Relaxed crystal structures

Ba2HfZrO6 (R-3m), relaxed in r2SCAN:
{"group": "R-3m", "cell": {"a": 5.927, "c": 29.038}, "sites": [["Ba", "3a", 0, 0, 0], ["Ba", "3b", 0, 0, 0.5], ["Ba", "6c", 0, 0, 0.25], ["Zr", "6c", 0, 0, 0.1247], ["Hf", "6c", 0, 0, 0.3747], ["O", "9e", 0.5, 0, 0], ["O", "9d", 0.5, 0, 0.5], ["O", "18h", 0.4992, 0.5008, 0.2504]]}
